Relaxed structures: amorphous SiO2/HfO2 with an oxide layer of 50% Sr and 50% Th

Each slab has the added oxide between SiO2 below and HfO2 above. Learned potentials melted, quenched and relaxed it. DFT then relaxed only its middle, for up to 12 steps.

A slab (Hf24O108Si24Sr4Th4), relaxed in r2SCAN:
164
Lattice="10.5 0 0 0 10.5 0 0 0 30" pbc="T T F"
O 2.996 5.014 5.399
O 5.246 6.572 5.74
O 5.366 3.873 5.8
Si 4.455 5.193 6.102
O 7.318 8.254 6.335
O 0.257 4.085 6.364
O 7.016 1.911 6.539
Si 1.819 4.564 6.467
O 10.146 8.079 6.689
Si 5.887 7.631 6.825
O 3.101 0.407 6.921
O 2.465 3.141 6.988
Si 5.922 2.995 7.06
O 1.563 6.036 7.13
O 4.772 8.794 7.078
Si 8.675 8.676 7.173
O 8.685 10.321 7.221
O 2.119 8.527 7.507
Si 8.118 1.306 7.573
Si 0.922 7.451 7.569
Si 3.167 1.871 7.668
O 9.255 2.443 7.684
Si 3.418 9.474 7.654
O 4.739 2.2 7.817
Si 10.026 3.853 7.817
O 4.248 5.209 7.76
O 6.521 4.073 8.151
O 9.201 5.213 8.218
O 6.17 6.789 8.198
O 8.483 7.932 8.598
Si 5.619 5.339 8.671
O 7.323 1.287 8.988
O 0.644 3.569 8.971
O 2.486 1.594 9.124
Si 9.276 6.598 9.117
O 0.328 7.123 9.063
O 3.622 9.763 9.256
Si 1.609 2.871 10.024
Si 3.651 0.574 10.168
O 5.183 5.211 10.172
O 5.088 1.155 10.364
O 0.675 9.855 10.389
O 2.884 3.71 10.48
Si 6.772 1.197 10.566
O 8.719 6.194 10.563
O 0.706 2.053 11.041
Si 3.959 4.772 11.178
O 6.93 2.657 11.319
Si 0.976 0.468 11.434
O 7.268 0.023 11.481
O 2.75 0.647 11.47
Sr 1.575 7.786 11.511
O 3.188 6.031 11.678
Si 8.694 5.754 12.138
O 4.833 4.014 12.32
O 10.059 4.888 12.392
Si 6.397 3.561 12.552
O 7.368 4.9 12.558
O 3.387 8.776 12.943
O 0.759 0.17 12.978
O 8.85 7.148 12.978
O 0.896 7.465 13.697
Sr 7.915 9.676 13.678
Si 0.07 4.479 13.919
Sr 4.066 6.567 13.915
Th 2.85 10.472 13.92
O 6.329 2.811 14.001
O 9.964 2.996 14.201
O 1.618 4.551 14.251
Si 9.964 7.205 14.282
O 6.247 7.737 14.397
O 9.778 5.634 14.861
O 4.381 4.15 15.231
O 9.383 8.282 15.301
O 1.656 1.878 15.402
Si 5.341 2.848 15.378
O 4.355 1.496 15.46
Si 0.014 2.158 15.525
O 9.66 0.813 15.702
Si 6.082 8.18 15.913
O 2.056 9.812 15.87
O 2.803 6.477 16.04
O 4.584 8.895 16.116
O 7.091 9.427 16.328
Th 2.451 4.381 16.405
Sr 7.904 4.977 16.616
O 6.236 3.017 16.694
O 10.472 3.32 16.685
Hf 2.848 0.96 16.963
O 6.181 6.976 17.017
Hf 2.739 8.213 16.989
Th 9.415 9.603 17.259
O 0.941 8.06 17.895
O 1.74 1.947 18.167
O 3.022 9.951 18.239
O 4.214 1.614 18.367
O 8.988 7.585 18.429
Th 5.584 10.003 18.356
O 4.078 4.678 18.494
O 1.432 4.891 18.459
O 9.611 1.366 18.569
O 3.85 7.718 18.595
O 6.699 4.797 18.66
O 9.413 4.79 18.666
O 6.648 1.337 18.919
Hf 0.165 3.071 18.875
O 7.907 9.86 18.853
Hf 5.613 3.074 18.977
Hf 0.173 6.499 19.005
Hf 5.528 6.477 19.067
O 6.157 8.359 19.634
Hf 8.332 1.206 20.108
Hf 2.842 1.325 20.161
Hf 2.868 4.83 20.174
Hf 8.13 8.212 20.207
Hf 2.783 8.611 20.248
O 1.702 3.076 20.344
Hf 8.091 4.719 20.266
O 1.777 6.723 20.251
O 1.673 10.197 20.42
O 7.019 3.056 20.485
O 7.049 6.403 20.505
O 4.264 3.026 20.599
O 9.538 2.987 20.613
O 4.288 10.103 20.573
O 4.326 6.261 20.692
O 9.582 6.554 20.693
O 9.261 9.96 20.771
O 3.11 1.275 22.325
O 8.361 1.275 22.314
O 3.111 4.753 22.323
O 8.361 4.752 22.315
O 3.123 8.263 22.32
O 8.374 8.264 22.31
O 0.391 1.266 22.52
O 5.639 1.265 22.52
O 0.391 4.759 22.521
O 5.64 4.759 22.519
O 0.401 8.262 22.511
O 5.65 8.263 22.508
Hf 4.522 3.013 22.811
Hf 9.774 3.011 22.804
Hf 4.535 6.511 22.802
Hf 9.787 6.51 22.797
Hf 4.534 10.013 22.804
Hf 9.787 10.012 22.796
Hf 1.864 1.263 23.911
Hf 7.117 1.264 23.903
Hf 1.866 4.758 23.91
Hf 7.118 4.758 23.903
Hf 1.872 8.261 23.904
Hf 7.124 8.262 23.896
O 0.717 3.011 24.334
O 3.16 3.014 24.292
O 5.969 3.013 24.332
O 8.411 3.013 24.283
O 0.728 6.515 24.328
O 3.169 6.511 24.274
O 5.979 6.516 24.324
O 8.419 6.511 24.266
O 0.727 10.009 24.327
O 3.168 10.014 24.276
O 5.98 10.01 24.326
O 8.419 10.015 24.265

A slab (Hf24O108Si24Sr4Th4), relaxed in r2SCAN:
164
Lattice="10.5 0 0 0 10.5 0 0 0 30" pbc="T T F"
O 10.183 8.895 5.475
O 0.717 1.18 5.698
O 9.416 6.224 5.746
O 10.373 3.712 5.824
O 7.665 4.291 6.095
O 4.187 0.811 6.193
O 5.076 3.48 6.238
Si 9.2 7.764 6.241
Si 0.645 10.102 6.17
O 7.568 8.087 6.294
O 2.205 9.547 6.326
O 2.51 2.918 6.375
Si 9.216 4.729 6.399
Si 0.905 2.618 6.5
O 4.89 8.663 6.648
Si 3.995 2.358 6.767
Si 6.223 4.49 6.843
O 5.842 6.102 6.805
Si 3.746 9.859 6.866
Si 6.169 7.696 7.103
O 10.27 10.38 7.503
O 9.73 7.758 7.776
O 9.373 4.705 8.03
O 0.59 2.769 8.12
O 4.166 2.169 8.387
O 6.368 3.982 8.371
Si 9.988 9.17 8.517
O 3.679 10.112 8.486
O 6.127 0.39 8.668
O 6.428 7.874 8.727
Si 10.389 3.931 9.042
Si 4.596 0.791 9.149
O 0.977 9.071 9.137
O 8.571 9.499 9.194
O 0.868 4.951 9.788
Si 7.303 10.323 9.765
Si 6.117 4.576 9.911
O 9.509 3.102 10.114
Si 6.175 7.618 10.247
O 4.64 4.6 10.409
O 6.824 6.105 10.454
O 7.85 1.11 10.59
O 4.472 0.898 10.757
O 6.967 3.56 10.824
O 4.688 7.447 10.789
Si 1.02 8.764 10.768
O 6.779 9.082 10.822
Si 8.248 2.638 11.025
O 0.258 7.294 11.028
Si 0.906 5.802 11.183
O 2.484 6 11.43
O 2.481 8.604 11.427
O 0.309 10.09 11.356
Sr 3.221 3.292 11.755
Si 3.415 7.319 11.786
O 0.336 4.755 12.306
Si 4.741 0.477 12.413
O 0.624 2.044 12.512
O 8.714 3.155 12.526
Si 0.041 0.474 12.71
O 4.965 9.439 12.783
O 6.088 1.211 12.932
O 9.004 0.62 13.043
Si 10.271 3.373 13.011
Sr 6.18 5.988 13.013
O 3.405 1.12 13.068
O 3.904 6.978 13.26
O 9.252 8.467 13.595
Th 7.265 9.685 13.585
O 5.241 4.153 13.925
O 0.847 10.174 13.888
O 2.673 3.439 14.101
O 10.209 3.536 14.606
Si 10.476 8.9 14.552
O 6.392 7.702 14.72
O 1.08 7.688 14.76
Si 3.944 4.033 14.885
Hf 2.982 1.377 15.047
Sr 7.045 2.672 15.021
O 7.325 0.308 15.438
Th 3.561 7.907 15.386
O 3.774 10.162 15.656
O 3.67 5.335 15.808
O 1.226 1.665 15.86
O 4.285 2.735 15.92
O 9.896 9.329 16.01
Si 0.071 2.773 16.06
O 8.736 6.336 16.152
O 9.182 2.092 16.534
Hf 6.962 7.176 16.593
Th 0.262 6.612 16.714
O 0.67 3.973 17.014
O 6.797 4.327 16.955
O 4.923 7.32 17.005
Hf 8.465 0.051 17.077
O 2.059 8.252 17.233
O 7.369 8.857 17.401
Th 4.736 4.704 17.979
Sr 4.974 9.851 18.029
O 6.931 0.855 18.259
O 10.148 7.906 18.379
O 2.713 0.242 18.515
O 10.052 0.197 18.485
O 2.672 5.813 18.515
O 6.733 6.21 18.533
Hf 7.942 4.439 18.723
O 9.919 5.343 18.729
Hf 1.158 9.396 18.653
O 3.181 3.205 18.921
Hf 1.341 4.289 19.008
O 6.19 3.541 19.415
O 8.634 2.751 19.569
O 4.704 8.18 19.902
Hf 2.834 1.498 20.014
Hf 6.679 1.672 20.03
O 0.985 2.665 20.051
Hf 9.827 6.921 20.14
Hf 9.92 1.325 20.162
Hf 3.087 6.952 20.186
O 1.395 8.091 20.174
O 4.784 0.851 20.343
Hf 6.469 7.17 20.268
O 8.205 8.068 20.334
O 4.698 5.656 20.54
O 1.2 0.212 20.607
O 1.234 5.512 20.642
O 8.141 5.51 20.584
O 8.185 0.423 20.702
O 2.963 1.485 22.259
O 6.462 1.483 22.259
O 9.968 1.487 22.261
O 2.961 6.735 22.257
O 6.465 6.731 22.255
O 9.973 6.737 22.258
O 2.959 4.207 22.456
O 6.461 4.205 22.452
O 9.963 4.208 22.452
O 2.964 9.458 22.459
O 6.463 9.455 22.453
O 9.965 9.458 22.457
Hf 1.214 0.073 22.745
Hf 4.712 0.071 22.744
Hf 8.212 0.07 22.744
Hf 1.212 5.324 22.741
Hf 4.71 5.319 22.738
Hf 8.211 5.32 22.74
Hf 2.958 2.735 23.844
Hf 6.459 2.733 23.844
Hf 9.962 2.737 23.845
Hf 2.963 7.983 23.844
Hf 6.463 7.981 23.842
Hf 9.965 7.986 23.846
O 1.212 1.443 24.217
O 4.71 1.438 24.217
O 8.208 1.438 24.215
O 1.212 6.691 24.218
O 4.714 6.686 24.211
O 8.213 6.688 24.211
O 1.208 3.885 24.271
O 4.711 3.879 24.265
O 8.21 3.881 24.267
O 1.214 9.133 24.274
O 4.714 9.128 24.269
O 8.211 9.13 24.27

A slab (Hf24O108Si24Sr4Th4), relaxed in r2SCAN:
164
Lattice="10.5 0 0 0 10.5 0 0 0 29" pbc="T T F"
O 1.71 0.561 5.122
O 2.025 3.406 5.249
O 2.77 6.049 5.512
O 9.518 6.581 5.502
O 8.828 3.955 5.56
O 4.935 7.755 5.625
O 2.35 8.626 5.63
O 10.242 9.147 5.596
Si 1.447 2 5.843
O 10.325 1.927 5.965
Si 1.227 9.735 5.965
O 7.623 1.511 6.07
Si 3.375 7.465 6.08
Si 2.111 4.739 6.225
O 7.717 8.217 6.176
Si 8.882 2.516 6.337
Si 9.522 5.212 6.344
Si 9.323 7.994 6.284
Si 6.15 8.318 6.596
O 0.576 4.932 6.724
O 5.924 9.937 6.689
Si 6.875 0.625 7.236
O 2.175 1.933 7.3
O 3.033 4.495 7.521
O 1.116 10.161 7.555
O 8.635 5.38 7.712
O 3.365 7.484 7.705
O 9.944 7.774 7.79
O 8.842 2.826 7.935
O 5.944 7.46 7.976
O 8.086 10.448 8.082
O 5.98 1.523 8.229
Si 1.67 0.915 8.452
Si 8.258 4.146 8.687
Si 4.543 7.228 8.795
O 6.67 3.954 8.91
Si 3.429 4.534 9.061
O 0.594 1.762 9.303
Si 5.753 2.686 9.331
O 4.467 5.721 9.328
Si 10.149 7.849 9.36
O 4.205 3.16 9.451
O 2.704 0.425 9.675
O 9.928 9.421 9.723
Si 8.534 10.306 9.651
O 1.08 7.289 9.869
O 4.336 8.347 9.893
O 2.159 4.788 10.045
O 8.625 4.653 10.173
O 9.072 7.173 10.35
O 8.981 1.125 10.505
O 7.434 9.59 10.534
Si 0.019 1.566 10.813
O 6.184 2.067 10.777
O 6.572 6.761 10.792
Si 8.003 6.045 10.877
Si 1.581 6.108 10.898
Si 2.542 0.357 11.338
O 0.876 0.308 11.53
Th 5.637 8.74 11.541
O 0.166 2.794 11.789
O 2.805 6.58 11.839
O 0.449 5.561 11.872
O 3.068 1.652 12.175
O 3.243 9.652 12.207
Si 6.237 2.485 12.345
Sr 9.76 8.884 12.348
O 8.178 5.68 12.419
Sr 3.035 4.08 12.585
O 5.442 3.777 12.717
O 7.787 2.402 12.997
O 5.854 1.074 13.268
Th 9.736 4.229 13.269
O 5.246 7.824 13.432
O 8.178 10.163 13.47
Si 7.469 0.989 13.908
Th 2.995 7.535 13.933
O 0.641 7.929 13.991
Sr 6.524 5.837 14.157
O 3.959 5.552 14.443
Th 3.585 0.957 14.451
O 1.075 5.095 14.648
O 8.979 5.79 14.795
O 2.873 3.069 14.912
O 10.343 2.633 15.082
O 3.581 9.353 15.294
O 7.518 1.3 15.47
Hf 0.061 6.742 15.489
O 6.116 3.784 15.721
Hf 1.154 3.647 16.047
Hf 4.331 4.48 16.03
O 1.996 7.387 16.23
O 2.098 0.728 16.309
O 4.664 1.635 16.331
Sr 9.779 0.836 16.788
O 9.542 7.933 16.756
O 5.189 6.08 16.887
Hf 6.571 2.282 17.037
O 10.401 5.03 17.1
Hf 2.638 9.065 17.077
O 2.928 3.898 17.413
O 8.262 3.33 17.536
Hf 3.103 1.784 17.733
O 7.455 0.676 18.043
O 0.831 2.527 17.953
Si 9.102 4.599 18.028
O 8.133 5.955 18.089
Si 8.752 7.486 18.056
O 7.364 8.336 18.112
O 0.908 9.558 18.08
O 3.76 10.484 18.276
O 3.903 7.992 18.43
O 5.123 2.925 18.524
Hf 5.69 6.981 18.524
O 9.595 7.718 19.43
O 9.709 4.353 19.532
Hf 7.376 9.991 19.549
Hf 0.978 3.45 19.735
O 2.665 2.206 19.77
Hf 4.159 3.871 19.946
O 5.446 5.553 19.909
Hf 0.387 9.212 19.907
Hf 4.207 9.485 19.905
O 5.928 8.487 20.007
O 9.363 0.061 20.083
O 2.375 4.857 20.062
O 5.748 0.512 20.172
O 2.288 9.499 20.469
O 0.592 2.374 21.703
O 4.098 2.37 21.709
O 7.599 2.377 21.715
O 0.597 7.62 21.7
O 4.107 7.618 21.705
O 7.614 7.625 21.709
O 0.602 5.091 21.901
O 4.104 5.091 21.905
O 7.603 5.098 21.912
O 0.6 10.346 21.894
O 4.106 10.343 21.897
O 7.604 10.347 21.904
Hf 2.351 0.958 22.183
Hf 5.854 0.961 22.195
Hf 9.351 0.965 22.189
Hf 2.353 6.204 22.187
Hf 5.854 6.209 22.194
Hf 9.356 6.213 22.191
Hf 0.599 3.621 23.293
Hf 4.099 3.62 23.297
Hf 7.601 3.627 23.301
Hf 0.604 8.874 23.283
Hf 4.105 8.872 23.287
Hf 7.609 8.875 23.293
O 2.344 2.324 23.658
O 5.846 2.327 23.671
O 9.352 2.332 23.667
O 2.351 4.768 23.721
O 5.848 4.77 23.725
O 9.353 4.775 23.722
O 2.353 7.577 23.653
O 5.859 7.578 23.664
O 9.363 7.581 23.666
O 2.354 10.018 23.708
O 5.854 10.018 23.717
O 9.356 10.025 23.715

A slab (Hf24O108Si24Sr4Th4), relaxed in r2SCAN:
164
Lattice="10.5 0 0 0 10.5 0 0 0 29" pbc="T T F"
O 8.546 9.016 5.035
O 9.991 1.163 5.231
O 8.214 6.169 5.264
O 1.482 3.083 5.66
O 9.409 3.753 5.677
Si 7.879 7.685 5.798
Si 9.007 10.452 5.786
O 6.736 4.058 5.86
O 2.165 5.665 5.943
O 7.59 0.715 6.003
Si 10.462 2.546 6.021
O 6.249 7.796 5.953
Si 8.198 4.75 6.107
O 3.49 7.952 6.247
O 4.088 3.887 6.281
Si 2.477 4.132 6.428
O 5.176 10.099 6.469
Si 4.969 8.501 6.691
Si 2.273 7.023 6.842
Si 5.566 3.624 6.909
O 0.841 7.789 6.891
Si 6.334 0.602 7.021
O 9.816 9.944 7.111
O 5.664 2.043 7.221
O 8.616 7.689 7.236
O 10.492 2.224 7.603
Si 10.016 8.405 7.612
O 8.33 4.993 7.724
O 2.137 4.033 8.013
O 5.89 4.426 8.308
O 4.992 8.235 8.28
O 6.987 0.029 8.386
O 2.608 6.528 8.367
Si 1.102 2.88 8.657
Si 7.31 4.896 8.988
O 1.813 1.505 9.121
O 10.208 8.187 9.174
O 3.718 10.261 9.273
O 4.142 2.421 9.748
O 6.865 6.337 9.726
Si 4.53 8.91 9.655
Si 3.16 1.136 9.905
Si 3.077 6.353 9.892
O 0.588 3.646 9.99
Si 7.029 10.355 10.002
O 4.163 5.173 10.134
O 8.049 4.444 10.402
O 3.604 7.812 10.443
O 8.356 9.582 10.443
O 5.807 9.373 10.531
O 6.911 1.322 10.643
Si 9.511 8.454 10.614
Si 4.194 3.682 10.8
O 1.766 5.977 10.815
Si 7.692 5.954 11.108
Si 1.336 4.433 11.234
O 8.886 7.056 11.208
O 2.837 0.867 11.473
O 0.156 9.039 11.53
O 2.745 3.646 11.572
O 5.495 3.362 11.704
Si 6.423 2.009 12.062
O 0.42 4.349 12.504
O 6.908 5.887 12.535
O 5.317 0.915 12.621
Si 3.74 0.641 12.844
Th 1.658 8.171 12.936
Sr 0.573 1.708 13.088
O 7.59 2.17 13.093
O 3.602 9.594 13.231
O 3.86 6.889 13.552
O 10.395 7.081 13.917
Sr 5.713 8.536 13.896
O 3.108 1.548 13.995
O 1.018 9.997 13.972
O 8.585 4.813 14.23
Si 7.119 5.435 14.151
Hf 0.093 4.949 14.512
O 2.136 5.281 14.706
O 10.411 3.039 14.923
O 6.136 4.408 14.962
Si 3.151 6.552 14.959
O 7.104 6.789 15.069
O 2.257 7.889 15.242
Sr 8.114 2.648 15.353
Sr 3.54 3.488 15.526
Th 9.346 8.104 15.693
Th 2.518 10.235 15.731
O 7.511 9.452 15.775
O 4.731 9.303 15.974
O 4.112 6.119 16.18
O 1.961 1.885 16.337
O 10.347 5.803 16.395
O 0.409 9.557 16.528
Th 5.989 5.673 17.236
Hf 6.13 9.539 17.312
O 4.791 3.657 17.731
O 4.858 0.765 17.827
O 7.418 3.842 17.841
O 7.376 0.691 17.914
O 2.155 4.138 17.898
O 6.909 7.67 17.893
O 9.598 7.867 17.898
O 2.202 0.17 18.103
Hf 1.132 2.183 18.07
Hf 0.72 5.623 18.185
O 1.788 7.458 18.194
Hf 6.064 2.256 18.483
O 10.204 3.629 18.478
Hf 0.637 9.247 18.517
O 10.218 0.801 18.599
O 4.519 9.009 19.021
O 4.509 5.876 19.106
Hf 3.498 4.051 19.436
Hf 3.622 0.343 19.479
Hf 8.581 4.189 19.516
O 9.749 5.898 19.531
Hf 3.309 7.46 19.531
Hf 8.361 7.571 19.476
Hf 8.545 0.354 19.577
O 2.186 2.244 19.827
O 4.737 2.264 19.94
O 7.288 5.753 19.925
O 7.599 2.275 19.991
O 2.107 5.638 20.018
O 9.731 9.184 19.955
O 7.236 9.305 19.976
O 2.141 9.234 20.076
O 3.273 0.489 21.634
O 8.525 0.492 21.643
O 3.272 3.993 21.636
O 8.522 3.995 21.643
O 3.274 7.492 21.635
O 8.525 7.491 21.642
O 0.746 0.497 21.834
O 5.998 0.499 21.834
O 0.744 3.996 21.831
O 5.997 3.998 21.834
O 0.747 7.496 21.833
O 5.998 7.498 21.836
Hf 1.86 2.247 22.119
Hf 7.112 2.248 22.126
Hf 1.861 5.746 22.119
Hf 7.112 5.747 22.128
Hf 1.862 9.246 22.12
Hf 7.113 9.247 22.127
Hf 4.524 0.495 23.22
Hf 9.777 0.496 23.226
Hf 4.525 3.996 23.22
Hf 9.777 3.996 23.225
Hf 4.525 7.496 23.221
Hf 9.777 7.495 23.225
O 0.423 2.247 23.647
O 3.23 2.244 23.59
O 5.671 2.247 23.648
O 8.482 2.248 23.599
O 0.425 5.745 23.646
O 3.232 5.748 23.591
O 5.672 5.746 23.648
O 8.482 5.748 23.602
O 0.424 9.247 23.646
O 3.232 9.244 23.593
O 5.671 9.249 23.647
O 8.483 9.243 23.6

A slab (Hf24O108Si24Sr4Th4), relaxed in r2SCAN:
164
Lattice="10.5 0 0 0 10.5 0 0 0 30" pbc="T T F"
O 1.194 2.421 5.432
O 9.444 0.815 5.792
O 1.853 4.984 5.815
O 3.773 2.955 5.857
O 1.628 7.661 5.91
Si 2.246 3.444 6.15
O 3.962 6.274 6.136
O 5.391 8.342 6.066
O 7.312 9.922 6.091
O 5.031 0.62 6.206
O 1.341 10.381 6.211
Si 0.433 1.247 6.254
O 9.752 8.802 6.381
Si 2.404 6.354 6.505
O 6.418 5.698 6.637
Si 0.856 8.887 6.648
Si 8.786 10.09 6.644
Si 5.823 9.786 6.68
Si 4.861 2.137 6.764
O 6.269 3.005 6.776
Si 5.295 6.881 6.78
Si 6.443 4.4 7.629
O 2.088 3.343 7.749
O 0.125 1.775 7.757
O 2.34 6.485 8.134
O 1.108 8.76 8.246
O 4.353 1.982 8.316
O 5.719 9.681 8.308
O 8.699 10.322 8.259
O 5.27 7.155 8.382
O 5.158 4.375 8.625
Si 0.986 2.712 8.737
O 7.704 4.504 8.66
Si 1.553 7.498 9.148
Si 5.941 8.342 9.237
O 0.121 3.906 9.385
Si 4.754 2.989 9.517
O 0.294 6.653 9.609
O 7.521 8.326 9.578
Si 8.44 9.698 9.708
O 1.386 1.77 9.991
Si 7.714 4.486 10.325
Si 10.459 5.237 10.266
O 2.519 8.076 10.291
O 5.978 2.352 10.361
O 7.648 0.347 10.501
O 9.848 9.365 10.452
O 3.551 2.9 10.613
O 5.074 8.555 10.585
O 3.356 0.141 10.701
O 8.948 5.459 10.744
O 8.306 3.003 10.824
Si 2.628 1.587 11.047
Si 3.587 9.065 10.994
Si 7.249 1.763 11.19
O 6.555 5.137 11.215
O 0.8 5.098 11.641
Si 9.891 8.89 12.02
O 0.598 7.798 12.283
O 8.455 8.255 12.3
O 2.061 1.555 12.545
O 3.464 8.828 12.605
Sr 10.061 2.201 12.658
O 7.41 1.533 12.753
Si 0.72 6.253 12.808
Th 7.125 6.598 13.013
O 10.142 10.155 13.002
O 6.068 8.735 13.357
O 2.025 5.991 13.653
O 9.872 5.975 13.683
Si 4.57 8.366 13.757
O 4.65 6.78 14.066
Sr 7.864 10.067 14.184
Sr 1.749 10.172 14.199
O 7.066 5.05 14.537
O 8.441 7.673 14.943
O 3.977 9.237 14.992
O 9.944 2.089 15.078
Si 9.645 6.66 15.226
Th 3.095 5.612 15.492
O 4.903 4.375 15.861
O 0.521 7.297 15.856
Si 6.446 4.974 16.025
O 9.383 5.333 16.107
Sr 4.201 2.139 16.7
Th 9.562 3.281 16.73
O 6.477 6.432 16.778
O 7.14 3.731 16.877
O 1.969 4.11 16.939
O 3.156 7.341 16.854
O 2.517 0.017 16.96
O 5.619 0.057 16.983
Hf 4.009 9.202 17.006
Th 1.162 7.186 18.156
O 8.073 1.84 18.462
O 7.817 8.892 18.526
O 0.263 2.026 18.584
O 0.068 5.106 18.607
O 5.273 8.633 18.596
O 0.114 9.199 18.582
Hf 6.775 0.169 18.726
O 2.786 2.001 18.706
Hf 6.75 7.026 18.715
O 5.497 2.023 18.752
O 5.452 5.202 18.768
O 7.979 5.356 18.761
O 2.709 8.827 18.942
Hf 1.612 0.219 18.951
Hf 6.851 3.628 19.011
Hf 1.655 3.776 19.035
O 2.595 5.731 19.252
Hf 9.285 8.904 20.14
Hf 9.438 1.845 20.193
Hf 9.375 5.414 20.241
Hf 4.152 1.939 20.262
Hf 4.239 5.291 20.287
Hf 4.229 9.004 20.282
O 8.254 0.161 20.353
O 8.302 3.545 20.44
O 8.151 7.186 20.358
O 5.574 0.057 20.514
O 3.034 0.218 20.462
O 3.06 3.626 20.542
O 0.208 7.157 20.52
O 5.248 7.139 20.649
O 0.332 0.232 20.656
O 0.334 3.635 20.703
O 5.579 3.619 20.745
O 9.634 1.892 22.349
O 4.383 5.394 22.349
O 9.633 5.394 22.347
O 4.383 8.892 22.348
O 9.633 8.894 22.347
O 4.384 1.891 22.35
O 1.662 1.885 22.545
O 6.911 1.887 22.545
O 1.661 5.384 22.544
O 6.912 5.384 22.547
O 1.661 8.885 22.544
O 6.911 8.885 22.544
Hf 0.548 0.135 22.833
Hf 5.798 0.135 22.832
Hf 0.549 3.635 22.832
Hf 5.799 3.637 22.834
Hf 0.549 7.135 22.831
Hf 5.799 7.135 22.833
Hf 3.134 1.884 23.934
Hf 8.385 1.886 23.934
Hf 3.134 5.385 23.934
Hf 8.385 5.385 23.933
Hf 3.135 8.884 23.932
Hf 8.384 8.885 23.933
O 4.43 0.137 24.305
O 9.68 0.14 24.306
O 4.429 3.639 24.305
O 9.68 3.64 24.303
O 4.429 7.14 24.306
O 9.68 7.14 24.303
O 1.989 0.134 24.359
O 7.239 0.135 24.357
O 1.988 3.634 24.359
O 7.239 3.635 24.361
O 1.989 7.134 24.357
O 7.24 7.135 24.358

A slab (Hf24O108Si24Sr4Th4), relaxed in r2SCAN:
164
Lattice="10.5 0 0 0 10.5 0 0 0 29" pbc="T T F"
O 4.05 3.231 5.018
O 6.595 4.036 5.09
O 1.349 4.02 5.27
O 7.47 6.649 5.281
O 6.12 1.372 5.427
O 5.039 7.69 5.436
O 3.249 5.728 5.5
Si 5.555 2.891 5.602
O 6.96 9.418 5.637
O 9.084 4.483 5.689
Si 2.902 4.169 5.75
Si 7.578 5.099 5.854
Si 6.583 7.89 5.917
O 8.576 0.774 6.109
Si 0.034 3.964 6.255
Si 3.808 7.034 6.264
Si 7.029 0.372 6.363
O 2.605 8.134 6.374
O 0.008 2.388 6.642
O 0.534 10.145 6.606
Si 9.966 0.881 6.919
O 5.448 2.96 7.209
O 2.979 3.756 7.341
Si 1.488 8.949 7.26
O 0.316 5.029 7.446
O 6.995 5.216 7.39
O 6.71 7.757 7.541
O 4.504 6.445 7.638
O 0.514 7.755 7.816
O 6.599 0.377 7.988
Si 6.077 6.374 8.108
Si 4.164 3.02 8.166
O 2.411 9.719 8.346
O 9.461 0.794 8.448
Si 0.559 6.25 8.457
O 3.743 1.508 8.574
Si 7.954 0.244 9.061
O 1.927 5.994 9.267
Si 2.79 0.438 9.356
O 4.481 3.921 9.504
O 9.828 6.039 9.525
O 6.428 6.385 9.648
O 8.237 9.313 9.652
O 1.497 1.205 9.964
O 7.543 1.274 10.284
O 0.119 3.445 10.386
Si 10.03 4.905 10.702
O 3.475 10.15 10.658
Si 2.059 6.197 10.864
O 4.733 7.779 11.043
Si 0.664 2.038 11.112
Si 4.459 4.191 11.131
Si 5.993 6.739 11.148
O 2.154 7.803 11.075
Sr 9.328 8.219 11.274
O 9.84 1.175 11.546
O 8.634 4.885 11.473
O 3.107 5.162 11.47
Si 3.48 8.697 11.463
O 0.646 5.739 11.598
O 5.576 5.264 11.676
Si 8.211 1.247 11.759
O 4.43 2.876 11.962
O 7.119 7.456 12.044
O 1.561 2.304 12.395
O 7.745 2.615 12.528
O 7.828 10.476 12.699
Si 8.351 4.073 12.858
Sr 3.567 1.093 13.024
O 3.457 9.029 13.022
O 9.709 3.904 13.703
Sr 1.639 4.472 13.689
O 7.46 5.042 13.798
O 1.457 7.143 13.932
Th 6.954 8.792 13.976
O 9.412 8.199 14.068
O 5.537 6.977 14.499
O 5.115 4.35 14.598
Si 6.217 5.496 14.767
O 5.059 10.006 14.82
Si 0.171 7.528 14.864
Th 3.262 7.855 15.21
O 3.002 5.604 15.63
O 10.362 6.211 15.787
O 3.164 1.955 15.911
O 0.882 8.579 15.924
Sr 9.613 10.406 15.881
O 1.002 3.938 15.982
Th 9.2 4.174 15.995
O 7.494 9.14 16.041
Hf 4.179 3.768 16.22
O 7.001 5.566 16.186
Hf 4.511 0.467 16.417
O 5.679 2.224 16.532
O 9.69 2.156 16.5
O 3.078 9.65 16.83
Hf 1.504 5.578 17.243
O 2.881 7.178 17.622
O 5.122 4.561 17.726
Th 1.318 2.254 17.752
O 2.768 4.056 17.804
O 0.542 0.087 17.892
O 5.651 0.015 18.007
O 8.237 0.281 18.001
O 7.769 3.756 18.048
O 8.173 7.247 17.984
Hf 7.047 9.004 17.999
O 10.476 4.408 18.224
O 5.592 7.585 18.241
Hf 1.572 8.813 18.233
Hf 6.713 1.857 18.285
Hf 6.69 5.709 18.344
O 0.492 7.029 18.384
Hf 9.544 0.283 19.544
O 5.405 2.458 19.493
Hf 4.001 3.844 19.547
Hf 3.978 7.116 19.501
O 10.451 2.082 19.564
Hf 9.161 3.659 19.564
Hf 9.394 7.391 19.554
O 2.628 2.365 19.763
O 2.806 8.786 19.807
O 0.073 9.05 19.765
O 5.405 5.612 19.91
O 8.253 5.561 19.927
O 8 9.022 19.895
O 8.005 1.971 19.977
O 2.74 5.592 19.951
O 3.932 0.31 21.627
O 9.181 0.311 21.621
O 3.929 3.807 21.628
O 9.179 3.808 21.623
O 3.927 7.305 21.622
O 9.176 7.306 21.616
O 1.402 0.31 21.821
O 6.649 0.306 21.818
O 1.399 3.808 21.822
O 6.648 3.805 21.82
O 1.396 7.308 21.811
O 6.647 7.307 21.81
Hf 2.516 2.059 22.112
Hf 7.765 2.057 22.105
Hf 2.513 5.559 22.106
Hf 7.763 5.557 22.099
Hf 2.513 9.057 22.103
Hf 7.763 9.056 22.098
Hf 5.178 0.304 23.212
Hf 10.427 0.306 23.209
Hf 5.177 3.806 23.213
Hf 10.424 3.808 23.211
Hf 5.176 7.305 23.206
Hf 10.424 7.307 23.203
O 1.07 2.058 23.635
O 3.879 2.06 23.592
O 6.322 2.054 23.632
O 9.127 2.059 23.583
O 1.069 5.56 23.629
O 3.877 5.56 23.583
O 6.321 5.558 23.627
O 9.126 5.562 23.579
O 1.071 9.054 23.628
O 3.879 9.055 23.578
O 6.322 9.053 23.628
O 9.128 9.058 23.573
